Relaxed structures: Zr2As

Hydrostatic pressure was applied to Zr2As. The atoms and the lattice relaxed at each pressure.

Zr2As (I4/mmm), relaxed in SOGGA11 (VASP):
{"group": "I4/mmm", "cell": {"a": 3.96, "c": 15.325}, "sites": [["As", "4e", 0, 0, 0.3612], ["Zr", "4c", 0, 0.5, 0], ["Zr", "4e", 0, 0, 0.1791]]}

Zr2As (I4/mmm), relaxed in LDA (Quantum ESPRESSO):
{"group": "I4/mmm", "cell": {"a": 3.875, "c": 14.963}, "sites": [["As", "4e", 0, 0, 0.3617], ["Zr", "4c", 0, 0.5, 0], ["Zr", "4e", 0, 0, 0.1789]]}

Zr2As (I4/mmm), relaxed in r2SCAN+rVV10 (our DFT code):
{"group": "I4/mmm", "cell": {"a": 3.93, "c": 15.182}, "sites": [["As", "4e", 0, 0, 0.362], ["Zr", "4c", 0, 0.5, 0], ["Zr", "4e", 0, 0, 0.1793]]}

Zr2As (I4/mmm), at 4 GPa, relaxed in r2SCAN (our DFT code):
{"group": "I4/mmm", "cell": {"a": 3.904, "c": 15.082}, "sites": [["As", "4e", 0, 0, 0.3618], ["Zr", "4c", 0, 0.5, 0], ["Zr", "4e", 0, 0, 0.1793]]}

Zr2As (I4/mmm), at 4 GPa, relaxed in PBEsol (our DFT code):
{"group": "I4/mmm", "cell": {"a": 3.866, "c": 14.917}, "sites": [["As", "4e", 0, 0, 0.3618], ["Zr", "4c", 0, 0.5, 0], ["Zr", "4e", 0, 0, 0.179]]}

Zr2As (I4/mmm), at 4 GPa, relaxed in SOGGA11 (VASP):
{"group": "I4/mmm", "cell": {"a": 3.916, "c": 15.164}, "sites": [["As", "4e", 0, 0, 0.3609], ["Zr", "4c", 0, 0.5, 0], ["Zr", "4e", 0, 0, 0.179]]}

Zr2As (I4/mmm), at 4 GPa, relaxed in LDA (Quantum ESPRESSO):
{"group": "I4/mmm", "cell": {"a": 3.84, "c": 14.841}, "sites": [["As", "4e", 0, 0, 0.3615], ["Zr", "4c", 0, 0.5, 0], ["Zr", "4e", 0, 0, 0.1789]]}

Zr2As (I4/mmm), at 4 GPa, relaxed in r2SCAN+rVV10 (our DFT code):
{"group": "I4/mmm", "cell": {"a": 3.892, "c": 15.044}, "sites": [["As", "4e", 0, 0, 0.3618], ["Zr", "4c", 0, 0.5, 0], ["Zr", "4e", 0, 0, 0.1792]]}

Zr2As (I4/mmm), at 4 GPa, relaxed in HSE06 (our DFT code):
{"group": "I4/mmm", "cell": {"a": 3.889, "c": 15.035}, "sites": [["As", "4e", 0, 0, 0.3623], ["Zr", "4c", 0, 0.5, 0], ["Zr", "4e", 0, 0, 0.1798]]}

Zr2As (I4/mmm), at 8 GPa, relaxed in r2SCAN (our DFT code):
{"group": "I4/mmm", "cell": {"a": 3.869, "c": 14.958}, "sites": [["As", "4e", 0, 0, 0.3616], ["Zr", "4c", 0, 0.5, 0], ["Zr", "4e", 0, 0, 0.1792]]}

Zr2As (I4/mmm), at 8 GPa, relaxed in PBEsol (our DFT code):
{"group": "I4/mmm", "cell": {"a": 3.833, "c": 14.802}, "sites": [["As", "4e", 0, 0, 0.3616], ["Zr", "4c", 0, 0.5, 0], ["Zr", "4e", 0, 0, 0.179]]}

Zr2As (I4/mmm), at 8 GPa, relaxed in SOGGA11 (VASP):
{"group": "I4/mmm", "cell": {"a": 3.877, "c": 15.022}, "sites": [["As", "4e", 0, 0, 0.3608], ["Zr", "4c", 0, 0.5, 0], ["Zr", "4e", 0, 0, 0.179]]}

Zr2As (I4/mmm), at 8 GPa, relaxed in LDA (Quantum ESPRESSO):
{"group": "I4/mmm", "cell": {"a": 3.808, "c": 14.733}, "sites": [["As", "4e", 0, 0, 0.3613], ["Zr", "4c", 0, 0.5, 0], ["Zr", "4e", 0, 0, 0.179]]}

Zr2As (I4/mmm), at 8 GPa, relaxed in r2SCAN+rVV10 (our DFT code):
{"group": "I4/mmm", "cell": {"a": 3.858, "c": 14.922}, "sites": [["As", "4e", 0, 0, 0.3616], ["Zr", "4c", 0, 0.5, 0], ["Zr", "4e", 0, 0, 0.1792]]}

Zr2As (I4/mmm), at 8 GPa, relaxed in HSE06 (our DFT code):
{"group": "I4/mmm", "cell": {"a": 3.854, "c": 14.91}, "sites": [["As", "4e", 0, 0, 0.362], ["Zr", "4c", 0, 0.5, 0], ["Zr", "4e", 0, 0, 0.1797]]}

Zr2As (I4/mmm), at 16 GPa, relaxed in r2SCAN (our DFT code):
{"group": "I4/mmm", "cell": {"a": 3.809, "c": 14.747}, "sites": [["As", "4e", 0, 0, 0.3612], ["Zr", "4c", 0, 0.5, 0], ["Zr", "4e", 0, 0, 0.1792]]}

Zr2As (I4/mmm), at 16 GPa, relaxed in PBEsol (our DFT code):
{"group": "I4/mmm", "cell": {"a": 3.775, "c": 14.605}, "sites": [["As", "4e", 0, 0, 0.3613], ["Zr", "4c", 0, 0.5, 0], ["Zr", "4e", 0, 0, 0.179]]}

Zr2As (I4/mmm), at 16 GPa, relaxed in SOGGA11 (VASP):
{"group": "I4/mmm", "cell": {"a": 3.813, "c": 14.782}, "sites": [["As", "4e", 0, 0, 0.3605], ["Zr", "4c", 0, 0.5, 0], ["Zr", "4e", 0, 0, 0.1788]]}

Zr2As (I4/mmm), at 16 GPa, relaxed in LDA (Quantum ESPRESSO):
{"group": "I4/mmm", "cell": {"a": 3.754, "c": 14.545}, "sites": [["As", "4e", 0, 0, 0.361], ["Zr", "4c", 0, 0.5, 0], ["Zr", "4e", 0, 0, 0.179]]}

Zr2As (I4/mmm), at 16 GPa, relaxed in r2SCAN+rVV10 (our DFT code):
{"group": "I4/mmm", "cell": {"a": 3.8, "c": 14.715}, "sites": [["As", "4e", 0, 0, 0.3612], ["Zr", "4c", 0, 0.5, 0], ["Zr", "4e", 0, 0, 0.1792]]}

Zr2As (I4/mmm), at 16 GPa, relaxed in HSE06 (our DFT code):
{"group": "I4/mmm", "cell": {"a": 3.796, "c": 14.701}, "sites": [["As", "4e", 0, 0, 0.3617], ["Zr", "4c", 0, 0.5, 0], ["Zr", "4e", 0, 0, 0.1796]]}
